Relaxed point defects in LaNd3Ga4O12 (Pm)

Each is one defect in a periodic cell, named by the atoms that it adds and removes. Nearby atoms may have rearranged, and its site needn't be the most stable one. Unless it was free, the lattice is the bulk crystal's, which may come from another functional.

One O vacancy (Ga16La4Nd12O47, charge +2), loosely relaxed in r2SCAN:
79
Lattice="-10.9147 0 0.0012 -5.45 7.7407 -5.5085 -5.45 -7.7407 -5.5085" pbc="T T T"
O -20.317 -1.596 -9.654
O -14.86 -1.628 -9.667
O -14.81 1.617 -9.64
O -20.307 1.726 -9.572
O -11.445 -0.057 -8.565
Ga -10.953 -1.961 -8.494
Ga -16.415 -1.941 -8.485
O -16.82 0.001 -8.539
Ga -11.005 1.755 -8.478
Ga -16.384 1.93 -8.495
Nd -13.787 -0.057 -8.253
Nd -8.252 -0.004 -8.274
O -17.949 -2.269 -7.271
O -12.513 -2.283 -7.295
O -17.932 2.237 -7.286
O -12.397 2.372 -7.289
O -15.235 -1.638 -6.905
O -9.768 -1.624 -6.924
O -15.177 1.636 -6.941
O -9.798 1.739 -6.948
Nd -16.467 -3.873 -6.032
Nd -11.004 -3.872 -5.986
Nd -16.457 3.868 -5.943
O -13.292 -0.007 -5.809
O -7.852 0.001 -5.842
Nd -11.01 3.869 -5.791
Ga -13.693 -5.782 -5.724
Ga -8.224 -5.793 -5.718
Ga -13.694 -1.964 -5.723
Ga -8.224 -1.953 -5.716
Ga -13.683 1.944 -5.713
Ga -8.227 1.957 -5.734
Ga -13.683 5.792 -5.712
Ga -8.228 5.777 -5.734
O -14.131 -3.873 -5.592
O -8.662 -3.873 -5.619
La -16.391 0.038 -5.586
O -14.115 3.867 -5.615
O -8.659 3.867 -5.638
La -10.902 -0.011 -5.545
O -6.679 2.285 -4.553
O -6.68 5.45 -4.553
O -12.125 -5.467 -4.547
O -6.619 -5.395 -4.491
O -6.62 -2.352 -4.489
O -12.127 -2.278 -4.545
O -12.168 2.255 -4.509
O -12.169 5.48 -4.508
O -9.409 1.623 -4.158
O -14.86 -1.726 -4.067
O -9.362 -1.621 -4.132
O -14.865 1.589 -4.146
Nd -13.478 -3.873 -3.207
Nd -8.235 -3.872 -3.18
Nd -13.655 3.869 -3.167
Nd -8.166 3.868 -3.214
O -5.996 0.052 -3.054
Ga -10.936 -1.934 -2.986
Ga -5.555 -1.76 -2.969
O -11.37 -0.004 -3.031
Ga -10.964 1.938 -2.977
Ga -5.502 1.956 -2.986
O -10.59 -3.873 -2.887
O -10.533 3.868 -2.943
O -5.07 3.868 -2.887
Nd -2.802 -0.003 -2.765
Nd -8.338 0.051 -2.743
O -6.948 -2.377 -1.78
O -12.482 -2.243 -1.776
O -12.501 2.263 -1.764
O -7.064 2.278 -1.788
O -4.348 -1.746 -1.441
O -9.727 -1.642 -1.432
O -9.787 1.634 -1.395
O -4.319 1.618 -1.416
O -7.842 0.002 -0.301
O -2.403 -0.007 -0.335
La -10.942 -0.045 -0.079
La -5.451 0.005 -0.034

One O vacancy (Ga16La4Nd12O47), loosely relaxed in r2SCAN:
79
Lattice="-10.9147 0 0.0012 -5.45 7.7407 -5.5085 -5.45 -7.7407 -5.5085" pbc="T T T"
O -14.818 -1.593 -9.656
O -14.825 1.598 -9.653
O -20.29 -1.603 -9.64
O -20.289 1.601 -9.64
Ga -10.947 -1.95 -8.491
Ga -16.426 -1.818 -8.488
O -11.385 0 -8.547
Ga -16.435 1.818 -8.483
Ga -10.947 1.95 -8.492
Nd -13.729 -0.002 -8.24
Nd -8.276 -0.002 -8.24
O -12.5 -2.27 -7.293
O -17.974 -2.237 -7.296
O -17.983 2.24 -7.291
O -12.5 2.268 -7.294
O -15.219 -1.619 -6.896
O -9.763 -1.605 -6.916
O -15.221 1.619 -6.896
O -9.765 1.606 -6.915
Nd -11.006 -3.888 -5.959
Nd -16.463 -3.85 -5.988
Nd -16.464 3.851 -5.99
Nd -11.006 3.892 -5.957
O -13.28 -0.001 -5.803
O -7.828 0.001 -5.807
Ga -13.693 -5.802 -5.734
Ga -8.216 -5.795 -5.73
Ga -13.679 -1.949 -5.713
Ga -8.227 -1.942 -5.715
Ga -13.679 1.947 -5.713
Ga -8.232 1.943 -5.709
Ga -13.691 5.799 -5.733
Ga -8.214 5.795 -5.733
O -14.125 -3.875 -5.621
O -8.669 -3.871 -5.622
O -14.127 3.872 -5.62
O -8.669 3.872 -5.622
La -10.913 -0.001 -5.528
La -5.444 0 -5.499
O -12.14 -5.498 -4.563
O -6.662 -5.453 -4.554
O -12.123 -2.292 -4.551
O -12.123 2.291 -4.552
O -12.139 5.497 -4.56
O -6.662 5.451 -4.554
O -6.662 -2.282 -4.549
O -6.661 2.283 -4.549
O -14.835 -1.613 -4.121
O -9.38 -1.632 -4.127
O -14.833 1.613 -4.12
O -9.382 1.629 -4.122
Nd -13.627 -3.889 -3.202
Nd -8.199 -3.888 -3.198
Nd -13.624 3.89 -3.202
Nd -8.206 3.89 -3.2
Ga -10.957 -1.957 -2.986
Ga -5.496 -1.957 -2.98
O -11.395 0 -3.046
O -5.95 -0.001 -3.023
Ga -10.961 1.958 -2.985
Ga -5.496 1.955 -2.981
O -10.543 -3.911 -2.892
O -5.043 -3.875 -2.855
O -10.544 3.909 -2.889
O -5.044 3.873 -2.856
Nd -8.3 -0.001 -2.747
Nd -2.809 -0.001 -2.75
O -12.507 -2.286 -1.797
O -7.055 -2.28 -1.798
O -12.511 2.286 -1.794
O -7.055 2.28 -1.798
O -9.782 -1.646 -1.412
O -4.318 -1.622 -1.405
O -9.785 1.644 -1.412
O -4.321 1.622 -1.403
O -7.848 -0.001 -0.341
O -2.364 0.001 -0.34
La -5.457 -0.005 -0.061
La -10.913 -0.001 -0.041

One O vacancy (Ga16La4Nd12O47, charge -2), loosely relaxed in r2SCAN:
79
Lattice="-10.9147 0 0.0012 -5.45 7.7407 -5.5085 -5.45 -7.7407 -5.5085" pbc="T T T"
La -21.789 0 -11.005
La -16.319 0 -10.916
O -20.245 -1.602 -9.619
O -14.687 -1.605 -9.641
O -20.245 1.601 -9.619
O -14.687 1.601 -9.641
Ga -10.917 -1.94 -8.494
Ga -16.527 -1.758 -8.497
O -11.394 0 -8.538
Ga -16.531 1.759 -8.499
Ga -10.917 1.939 -8.493
Nd -19.041 -0.001 -8.277
Nd -13.729 0 -8.199
O -12.499 -2.257 -7.314
O -12.5 2.256 -7.314
O -7.158 -2.39 -7.231
O -7.156 2.39 -7.232
O -9.806 -1.641 -6.875
O -9.805 1.639 -6.876
O -15.205 -1.612 -6.85
O -15.205 1.61 -6.849
Nd -10.983 -3.854 -5.993
Nd -16.504 -3.834 -6.011
Nd -16.502 3.833 -6.011
Nd -10.984 3.854 -5.993
O -7.796 0 -5.868
Ga -13.693 -5.763 -5.756
O -13.269 0 -5.778
Ga -13.693 5.764 -5.757
Ga -8.197 -5.804 -5.724
O -14.196 -3.843 -5.684
Ga -8.246 -1.957 -5.704
Ga -13.68 -1.944 -5.715
Ga -13.68 1.943 -5.715
Ga -8.245 1.956 -5.705
O -14.195 3.843 -5.686
Ga -8.196 5.803 -5.724
O -8.683 -3.892 -5.551
La -10.908 0.001 -5.553
O -8.683 3.891 -5.553
La -16.331 0 -5.48
O -12.206 -5.272 -4.67
O -12.207 5.275 -4.671
O -6.588 -5.464 -4.582
O -12.118 -2.265 -4.568
O -6.651 -2.268 -4.551
O -12.117 2.266 -4.568
O -6.651 2.267 -4.551
O -6.588 5.462 -4.582
O -14.818 -1.619 -4.086
O -9.372 -1.598 -4.12
O -14.817 1.619 -4.087
O -9.37 1.599 -4.12
Nd -13.614 -3.855 -3.255
Nd -13.612 3.855 -3.257
Nd -8.236 -3.931 -3.185
Nd -8.236 3.93 -3.187
O -5.938 0 -3.054
Ga -5.503 -1.952 -2.965
Ga -10.952 -1.945 -2.985
O -11.399 0.001 -3.05
Ga -10.951 1.945 -2.986
Ga -5.502 1.952 -2.964
O -10.559 -3.885 -2.89
O -5.035 -3.871 -2.87
O -10.559 3.886 -2.891
O -5.034 3.87 -2.87
Nd -8.253 0 -2.714
Nd -2.827 0.001 -2.717
O -12.525 -2.266 -1.81
O -7.09 -2.279 -1.85
O -12.525 2.266 -1.81
O -7.09 2.279 -1.849
O -9.777 -1.607 -1.409
O -4.339 -1.619 -1.373
O -9.778 1.608 -1.408
O -4.34 1.618 -1.372
O -2.317 0 -0.368
O -7.803 0.001 -0.285

One O vacancy (Ga16La4Nd12O47, charge -1, atomic moments summing to 0.8 μB), loosely relaxed in r2SCAN:
79
Lattice="-10.9147 0 0.0012 -5.45 7.7407 -5.5085 -5.45 -7.7407 -5.5085" pbc="T T T"
La -16.335 -0.002 -10.986
O -20.268 -1.601 -9.63
O -14.75 -1.611 -9.644
O -20.267 1.6 -9.629
O -14.751 1.611 -9.644
Ga -10.934 -1.945 -8.493
Ga -16.475 -1.785 -8.494
O -11.395 0 -8.545
Ga -16.476 1.784 -8.494
Ga -10.934 1.944 -8.494
Nd -8.214 0 -8.252
Nd -13.732 -0.001 -8.222
O -18.021 -2.321 -7.259
O -12.499 -2.263 -7.305
O -18.023 2.322 -7.259
O -12.5 2.262 -7.305
O -15.212 -1.622 -6.872
O -9.777 -1.615 -6.902
O -15.212 1.621 -6.871
O -9.779 1.615 -6.901
Nd -10.994 -3.871 -5.972
Nd -16.486 -3.84 -6.005
Nd -16.486 3.838 -6.004
Nd -10.993 3.873 -5.972
O -13.279 0 -5.791
O -7.807 0 -5.835
Ga -13.69 -5.784 -5.744
Ga -8.206 -5.797 -5.727
O -14.161 -3.859 -5.653
Ga -13.679 -1.947 -5.714
Ga -8.235 -1.948 -5.708
Ga -13.679 1.947 -5.714
Ga -8.235 1.948 -5.708
O -14.161 3.859 -5.654
Ga -13.69 5.783 -5.744
Ga -8.206 5.796 -5.727
O -8.676 -3.879 -5.586
O -8.676 3.878 -5.585
La -16.349 0.001 -5.492
La -10.909 -0.001 -5.546
O -6.624 -5.456 -4.569
O -12.17 -5.377 -4.618
O -12.119 -2.278 -4.56
O -12.118 2.277 -4.561
O -12.171 5.377 -4.617
O -6.624 5.456 -4.569
O -6.654 -2.275 -4.549
O -6.653 2.275 -4.549
O -14.824 -1.618 -4.101
O -9.376 -1.612 -4.123
O -14.823 1.618 -4.1
O -9.376 1.612 -4.123
Nd -13.613 -3.878 -3.23
Nd -8.221 -3.909 -3.193
Nd -13.613 3.877 -3.23
Nd -8.222 3.91 -3.193
Ga -10.954 -1.95 -2.985
Ga -5.5 -1.956 -2.971
O -11.4 0 -3.049
O -5.939 0 -3.037
Ga -10.954 1.95 -2.985
Ga -5.499 1.956 -2.971
O -10.55 -3.897 -2.891
O -5.036 -3.875 -2.86
O -10.55 3.896 -2.891
O -5.036 3.874 -2.859
Nd -8.272 0 -2.731
Nd -2.819 0 -2.73
O -12.517 -2.274 -1.803
O -7.073 -2.284 -1.825
O -12.518 2.274 -1.804
O -7.074 2.283 -1.825
O -9.779 -1.624 -1.411
O -4.332 -1.622 -1.384
O -9.78 1.623 -1.411
O -4.334 1.621 -1.382
O -2.343 0 -0.352
O -7.823 0 -0.312
La -10.903 0.001 -0.013

One O vacancy (Ga16La4Nd12O47, charge +1, atomic moments summing to 0.5 μB), loosely relaxed in r2SCAN:
79
Lattice="-10.9147 0 0.0012 -5.45 7.7407 -5.5085 -5.45 -7.7407 -5.5085" pbc="T T T"
O -20.299 -1.605 -9.64
O -14.838 -1.616 -9.648
O -14.819 1.618 -9.639
O -20.293 1.662 -9.609
O -16.841 0.001 -8.552
Ga -16.406 -1.94 -8.493
Ga -10.948 -1.948 -8.489
O -11.409 -0.012 -8.547
Ga -16.398 1.937 -8.494
Ga -10.97 1.873 -8.479
Nd -8.265 0 -8.257
Nd -13.759 -0.022 -8.248
O -17.954 -2.27 -7.29
O -12.507 -2.275 -7.295
O -17.95 2.262 -7.294
O -12.46 2.319 -7.287
O -15.233 -1.631 -6.908
O -9.77 -1.624 -6.915
O -15.208 1.626 -6.924
O -9.778 1.684 -6.922
Nd -16.475 -3.874 -6.018
Nd -11.007 -3.872 -5.969
Nd -16.465 3.867 -5.963
Nd -11.017 3.869 -5.897
O -13.29 -0.004 -5.814
O -7.837 -0.001 -5.832
Ga -13.69 -5.789 -5.725
Ga -8.227 -5.796 -5.724
Ga -13.69 -1.958 -5.724
Ga -8.227 -1.95 -5.723
Ga -13.69 1.943 -5.713
Ga -8.222 1.951 -5.724
Ga -13.69 5.791 -5.713
Ga -8.223 5.785 -5.723
O -14.141 -3.874 -5.604
O -8.665 -3.873 -5.627
La -16.375 0.013 -5.556
O -14.13 3.867 -5.612
O -8.665 3.868 -5.626
La -10.909 -0.006 -5.541
O -12.135 -5.453 -4.542
O -6.645 -5.429 -4.525
O -12.137 -2.294 -4.54
O -6.646 -2.317 -4.525
O -12.14 2.274 -4.536
O -6.669 2.279 -4.549
O -12.142 5.462 -4.535
O -6.67 5.457 -4.548
O -14.845 -1.668 -4.1
O -9.37 -1.622 -4.131
O -14.847 1.6 -4.13
O -9.387 1.612 -4.141
Nd -13.596 -3.874 -3.199
Nd -8.214 -3.873 -3.195
Nd -13.646 3.868 -3.185
Nd -8.172 3.868 -3.205
Ga -10.949 -1.94 -2.986
Ga -5.521 -1.877 -2.97
O -11.391 -0.004 -3.045
O -5.96 0.007 -3.038
Ga -10.956 1.938 -2.984
Ga -5.498 1.944 -2.981
O -10.547 -3.872 -2.881
O -10.516 3.869 -2.908
O -5.067 3.868 -2.875
Nd -8.31 0.016 -2.74
Nd -2.815 -0.005 -2.749
O -12.5 -2.266 -1.785
O -7.01 -2.326 -1.779
O -12.506 2.266 -1.783
O -7.057 2.27 -1.788
O -4.328 -1.689 -1.414
O -9.757 -1.631 -1.415
O -9.784 1.626 -1.4
O -4.322 1.619 -1.406
O -7.839 -0.002 -0.308
O -2.387 -0.004 -0.324
La -10.926 -0.017 -0.048
La -5.459 -0.002 -0.031

One O vacancy (Ga16La4Nd12O47, charge +2), relaxed in HSE06:
79
Lattice="-10.9147 0 0.0012 -5.45 7.7407 -5.5085 -5.45 -7.7407 -5.5085" pbc="T T T"
O -14.847 -1.605 -9.653
O -20.301 -1.567 -9.634
O -14.79 1.585 -9.624
O -20.294 1.69 -9.552
O -11.488 -0.064 -8.577
Ga -10.954 -1.966 -8.496
Ga -16.416 -1.946 -8.482
O -16.855 0.001 -8.549
Ga -11.013 1.737 -8.476
Ga -16.373 1.933 -8.491
Nd -13.802 -0.063 -8.226
Nd -8.261 0.004 -8.249
O -17.964 -2.3 -7.286
O -12.524 -2.316 -7.31
O -17.94 2.275 -7.304
O -12.401 2.395 -7.303
O -15.245 -1.622 -6.893
O -9.783 -1.605 -6.915
O -15.186 1.611 -6.923
O -9.815 1.722 -6.937
Nd -16.479 -3.873 -6.033
Nd -11.004 -3.872 -6.017
Nd -16.461 3.868 -5.971
O -7.835 0.005 -5.875
O -13.269 -0.009 -5.835
Nd -11.037 3.868 -5.822
Ga -13.695 -5.778 -5.723
Ga -8.231 -5.792 -5.721
Ga -13.695 -1.968 -5.723
Ga -8.231 -1.954 -5.721
Ga -13.687 1.943 -5.708
Ga -8.231 1.965 -5.739
Ga -13.687 5.793 -5.709
Ga -8.231 5.77 -5.74
O -14.166 -3.873 -5.558
O -8.693 -3.873 -5.592
La -16.388 0.033 -5.567
O -14.146 3.868 -5.587
O -8.709 3.868 -5.618
La -10.897 -0.007 -5.522
O -12.103 -5.437 -4.564
O -12.104 -2.309 -4.563
O -6.663 2.312 -4.576
O -6.665 5.424 -4.575
O -6.604 -5.389 -4.507
O -6.606 -2.357 -4.506
O -12.153 2.285 -4.525
O -12.154 5.45 -4.524
O -9.341 -1.59 -4.116
O -14.85 1.562 -4.124
O -9.396 1.6 -4.142
O -14.846 -1.692 -4.047
Nd -13.436 -3.873 -3.247
Nd -8.2 -3.873 -3.206
Nd -13.651 3.868 -3.186
Nd -8.164 3.868 -3.238
O -6.039 0.059 -3.068
Ga -10.923 -1.939 -2.983
Ga -5.563 -1.742 -2.968
O -11.405 -0.006 -3.04
Ga -10.966 1.941 -2.973
Ga -5.504 1.961 -2.987
O -10.537 -3.873 -2.866
O -10.501 3.867 -2.92
O -5.035 3.868 -2.869
Nd -2.811 -0.01 -2.741
Nd -8.352 0.058 -2.716
O -6.951 -2.4 -1.794
O -12.488 -2.28 -1.795
O -12.516 2.294 -1.778
O -7.076 2.312 -1.801
O -4.364 -1.728 -1.43
O -9.735 -1.616 -1.415
O -9.797 1.617 -1.382
O -4.334 1.6 -1.405
O -2.385 -0.01 -0.367
O -7.819 0.004 -0.326
La -10.939 -0.04 -0.058
La -5.448 0.002 -0.014

One O vacancy (Ga16La4Nd12O47, charge +1, atomic moments summing to 0.5 μB), relaxed in HSE06:
79
Lattice="-10.9147 0 0.0012 -5.45 7.7407 -5.5085 -5.45 -7.7407 -5.5085" pbc="T T T"
O -20.283 -1.578 -9.621
O -14.826 -1.594 -9.632
O -20.275 1.633 -9.588
O -14.804 1.589 -9.621
O -16.874 0 -8.561
O -11.449 -0.019 -8.562
Ga -10.949 -1.955 -8.489
Ga -16.407 -1.948 -8.489
Ga -16.394 1.942 -8.49
Ga -10.976 1.856 -8.484
Nd -13.772 -0.026 -8.222
Nd -8.271 0.002 -8.233
O -17.968 -2.302 -7.304
O -12.518 -2.309 -7.31
O -17.96 2.296 -7.309
O -12.465 2.344 -7.303
O -15.242 -1.615 -6.896
O -9.783 -1.605 -6.905
O -15.218 1.606 -6.909
O -9.792 1.668 -6.916
Nd -16.484 -3.873 -6.021
Nd -11.012 -3.872 -5.998
Nd -16.47 3.868 -5.987
O -7.82 0.002 -5.863
Nd -11.036 3.868 -5.928
O -13.269 -0.004 -5.841
Ga -13.691 -5.784 -5.724
Ga -8.234 -5.795 -5.724
Ga -13.691 -1.961 -5.724
Ga -8.234 -1.951 -5.724
Ga -13.691 1.945 -5.712
Ga -8.228 1.956 -5.726
Ga -13.691 5.791 -5.712
Ga -8.228 5.779 -5.726
O -14.174 -3.873 -5.567
O -8.699 -3.873 -5.597
O -14.159 3.868 -5.586
O -8.71 3.868 -5.607
La -16.373 0.01 -5.536
La -10.905 -0.002 -5.519
O -12.116 -5.429 -4.56
O -12.117 -2.318 -4.558
O -12.125 2.301 -4.553
O -6.655 2.305 -4.57
O -12.126 5.435 -4.552
O -6.655 5.431 -4.569
O -6.631 -5.417 -4.545
O -6.633 -2.329 -4.544
O -14.827 -1.639 -4.081
O -9.355 -1.594 -4.113
O -14.832 1.574 -4.111
O -9.375 1.589 -4.123
Nd -13.561 -3.873 -3.23
Nd -8.183 -3.873 -3.22
Nd -13.643 3.868 -3.206
Nd -8.167 3.868 -3.23
O -11.424 -0.006 -3.053
O -5.999 0.014 -3.054
Ga -10.944 -1.948 -2.982
Ga -5.526 -1.861 -2.976
Ga -10.957 1.942 -2.98
Ga -5.499 1.951 -2.98
O -10.497 -3.873 -2.859
O -10.482 3.867 -2.879
O -5.031 3.868 -2.855
Nd -8.322 0.021 -2.714
Nd -2.821 -0.007 -2.725
O -7.014 -2.35 -1.795
O -12.509 -2.3 -1.8
O -12.52 2.297 -1.796
O -7.07 2.304 -1.802
O -4.342 -1.673 -1.408
O -9.767 -1.611 -1.401
O -9.794 1.609 -1.387
O -4.335 1.6 -1.395
O -2.37 -0.007 -0.355
O -7.819 0 -0.335
La -10.924 -0.015 -0.027
La -5.455 -0.004 -0.011

One O vacancy (Ga16La4Nd12O47), loosely relaxed in HSE06:
79
Lattice="-10.9147 0 0.0012 -5.45 7.7407 -5.5085 -5.45 -7.7407 -5.5085" pbc="T T T"
La -10.906 0.023 -10.996
O -20.273 -1.578 -9.612
O -14.812 -1.578 -9.613
O -20.247 1.633 -9.612
O -14.808 1.588 -9.618
O -16.902 0.001 -8.579
Ga -16.404 -1.937 -8.489
Ga -10.946 -1.936 -8.487
O -11.404 0.032 -8.547
Ga -16.401 1.936 -8.49
Ga -10.924 2.088 -8.497
Nd -13.719 0.013 -8.223
Nd -8.302 0.022 -8.224
O -17.972 -2.305 -7.316
O -12.513 -2.292 -7.316
O -17.969 2.305 -7.311
O -12.526 2.315 -7.292
O -15.247 -1.611 -6.894
O -9.786 -1.602 -6.9
O -15.25 1.595 -6.893
O -9.774 1.663 -6.891
Nd -16.486 -3.875 -6.026
Nd -11.015 -3.872 -5.996
Nd -16.486 3.868 -5.999
O -7.815 0.001 -5.857
Nd -11.034 3.867 -5.947
O -13.274 -0.003 -5.844
Ga -13.685 -5.791 -5.731
Ga -8.24 -5.797 -5.734
Ga -13.685 -1.957 -5.731
Ga -8.241 -1.95 -5.731
Ga -13.706 1.948 -5.712
Ga -8.225 1.953 -5.713
Ga -13.704 5.789 -5.714
Ga -8.226 5.782 -5.714
O -14.164 -3.873 -5.603
O -8.714 -3.874 -5.609
O -14.186 3.868 -5.569
O -8.702 3.868 -5.573
La -10.91 0.019 -5.53
La -5.457 -0.026 -5.493
O -12.108 -5.425 -4.569
O -6.661 -5.434 -4.587
O -12.111 -2.321 -4.567
O -6.66 -2.314 -4.585
O -12.116 2.303 -4.563
O -6.648 2.293 -4.564
O -12.116 5.432 -4.564
O -6.649 5.443 -4.564
O -14.801 -1.639 -4.103
O -9.36 -1.594 -4.11
O -14.823 1.573 -4.102
O -9.361 1.575 -4.103
Nd -13.586 -3.873 -3.246
Nd -8.176 -3.873 -3.231
Nd -13.641 3.87 -3.212
Nd -8.172 3.87 -3.216
O -11.452 -0.006 -3.072
Ga -5.479 -2.082 -2.988
Ga -10.951 -1.941 -2.981
O -5.955 -0.037 -3.042
Ga -10.954 1.932 -2.981
Ga -5.497 1.932 -2.977
O -10.481 -3.873 -2.854
O -10.477 3.868 -2.866
O -5.03 3.868 -2.849
Nd -8.273 -0.019 -2.716
Nd -2.848 -0.028 -2.714
O -12.518 -2.311 -1.802
O -7.073 -2.326 -1.785
O -12.524 2.3 -1.811
O -7.066 2.29 -1.809
O -4.327 -1.671 -1.384
O -9.798 -1.599 -1.385
O -9.798 1.606 -1.385
O -4.338 1.597 -1.391
O -2.366 -0.008 -0.35
O -7.82 -0.002 -0.342
La -5.462 -0.023 -0.02

Sn in place of one Ga atom (Ga15La4Nd12O48Sn, charge -1), loosely relaxed in r2SCAN:
80
Lattice="-10.9147 0 0.0012 -5.45 7.7407 -5.5085 -5.45 -7.7407 -5.5085" pbc="T T T"
O -20.31 -1.662 -9.632
O -14.862 -1.577 -9.641
O -20.277 1.605 -9.6
O -14.138 1.685 -9.444
Sn -16.313 1.885 -8.698
Ga -16.45 -1.986 -8.491
Ga -10.966 -1.967 -8.487
O -11.349 -0.016 -8.514
Ga -10.943 1.951 -8.503
O -17.064 -0.223 -8.44
Nd -13.667 -0.09 -8.168
Nd -8.384 -0.029 -8.214
O -18.03 -2.376 -7.269
O -12.522 -2.279 -7.294
O -17.99 2.309 -7.278
O -12.448 2.269 -7.251
O -9.811 -1.66 -6.894
O -15.258 -1.594 -6.908
O -9.783 1.653 -6.892
O -15.214 1.588 -6.812
Nd -11.014 -3.856 -5.984
Nd -16.519 -3.816 -6.018
Nd -16.493 3.863 -5.98
Nd -11.005 3.859 -5.955
Ga -13.789 -5.741 -5.762
O -13.277 -0.016 -5.76
O -7.871 -0.009 -5.815
Ga -8.146 -5.807 -5.708
O -14.265 -3.802 -5.71
Ga -8.256 -1.968 -5.709
Ga -13.72 -1.949 -5.702
Ga -13.682 1.935 -5.701
Ga -8.236 1.958 -5.728
Ga -13.71 5.787 -5.726
Ga -8.231 5.81 -5.719
O -8.68 -3.88 -5.567
O -14.152 3.862 -5.645
O -8.677 3.888 -5.59
La -16.358 -7.724 -5.513
La -10.913 0.005 -5.529
La -5.506 0.002 -5.542
O -6.413 -5.455 -4.683
O -12.415 -5.189 -4.656
O -6.668 2.266 -4.554
O -12.163 5.397 -4.565
O -12.146 -2.28 -4.543
O -6.682 -2.248 -4.53
O -12.138 2.28 -4.544
O -6.69 5.462 -4.529
O -14.859 -1.603 -4.112
O -9.398 -1.571 -4.142
O -14.828 1.634 -4.061
O -9.393 1.627 -4.131
Nd -8.094 -3.869 -3.186
Nd -13.69 -3.849 -3.209
Nd -13.673 3.853 -3.224
Nd -8.195 3.862 -3.199
O -11.41 0.006 -3.051
Ga -10.956 -1.924 -2.974
Ga -5.502 -1.926 -2.968
O -5.942 0.008 -3.015
Ga -10.981 1.944 -2.987
Ga -5.509 1.931 -2.953
O -10.533 3.869 -2.917
O -5.092 3.856 -2.871
O -10.422 -3.77 -2.812
O -5.107 -3.848 -2.848
Nd -8.294 0.01 -2.737
Nd -2.83 0 -2.734
O -12.507 -2.296 -1.785
O -7.038 -2.225 -1.757
O -12.553 2.264 -1.828
O -7.098 2.26 -1.833
O -9.773 -1.567 -1.399
O -4.309 -1.627 -1.405
O -9.807 1.625 -1.437
O -4.365 1.633 -1.294
O -2.33 -0.023 -0.382
O -7.892 0.019 -0.3
La -5.559 -0.082 -0.071

Sn in place of one Ga atom (Ga15La4Nd12O48Sn, atomic moments summing to 0.9 μB), loosely relaxed in r2SCAN:
80
Lattice="-10.9147 0 0.0012 -5.45 7.7407 -5.5085 -5.45 -7.7407 -5.5085" pbc="T T T"
O -14.738 1.554 -9.661
O -20.296 -1.636 -9.648
O -14.845 -1.594 -9.65
O -20.273 1.637 -9.627
O -16.947 -0.072 -8.597
O -11.357 -0.005 -8.555
Ga -16.421 -1.963 -8.505
Ga -10.951 -1.944 -8.505
Sn -16.412 1.944 -8.498
Ga -10.948 1.94 -8.495
Nd -13.676 -0.06 -8.233
Nd -8.364 -0.023 -8.242
O -17.98 -2.297 -7.296
O -12.511 -2.268 -7.315
O -12.516 2.248 -7.308
O -18.037 2.342 -7.266
O -15.237 -1.608 -6.922
O -9.79 -1.647 -6.913
O -15.2 1.547 -6.855
O -9.801 1.63 -6.894
Nd -16.479 -3.866 -5.999
Nd -11.003 -3.837 -6.028
Nd -11.018 3.856 -5.969
Nd -16.47 3.916 -5.904
O -13.264 -0.02 -5.799
O -7.836 0.003 -5.844
Ga -13.71 -5.778 -5.745
Ga -8.215 -5.801 -5.749
Ga -13.687 -1.949 -5.725
Ga -8.234 -1.949 -5.726
Ga -13.672 1.931 -5.705
Ga -8.249 1.952 -5.703
Ga -13.688 5.794 -5.728
Ga -8.232 5.796 -5.729
O -14.163 -3.85 -5.643
O -8.681 -3.877 -5.608
O -14.135 3.86 -5.63
O -8.701 3.882 -5.59
La -10.908 -0.014 -5.52
La -5.472 -0.036 -5.49
O -6.642 -5.457 -4.573
O -12.162 -5.375 -4.627
O -6.659 -2.273 -4.558
O -12.117 2.272 -4.555
O -6.663 2.279 -4.556
O -12.133 5.422 -4.573
O -12.121 -2.301 -4.545
O -6.686 5.476 -4.542
O -14.836 -1.618 -4.122
O -9.367 -1.59 -4.133
O -14.832 1.605 -4.11
O -9.381 1.612 -4.118
Nd -8.1 -3.851 -3.219
Nd -13.704 -3.821 -3.215
Nd -13.627 3.865 -3.223
Nd -8.205 3.872 -3.202
Ga -10.945 -1.926 -2.976
Ga -5.502 -1.936 -2.981
O -11.396 0.006 -3.041
O -5.949 -0.002 -3.017
Ga -10.96 1.944 -2.986
Ga -5.502 1.941 -2.987
O -5.108 -3.864 -2.876
O -10.526 3.866 -2.887
O -5.064 3.872 -2.92
O -10.422 -3.804 -2.813
Nd -8.296 0.006 -2.722
Nd -2.813 0.003 -2.749
O -12.503 -2.29 -1.789
O -7.05 -2.252 -1.79
O -12.521 2.272 -1.809
O -7.069 2.287 -1.82
O -9.777 -1.584 -1.388
O -4.311 -1.648 -1.425
O -9.796 1.634 -1.407
O -4.342 1.636 -1.398
O -2.366 -0.011 -0.362
O -7.837 0.011 -0.313
La -5.473 -0.048 -0.102
La -10.93 0.02 -0.038
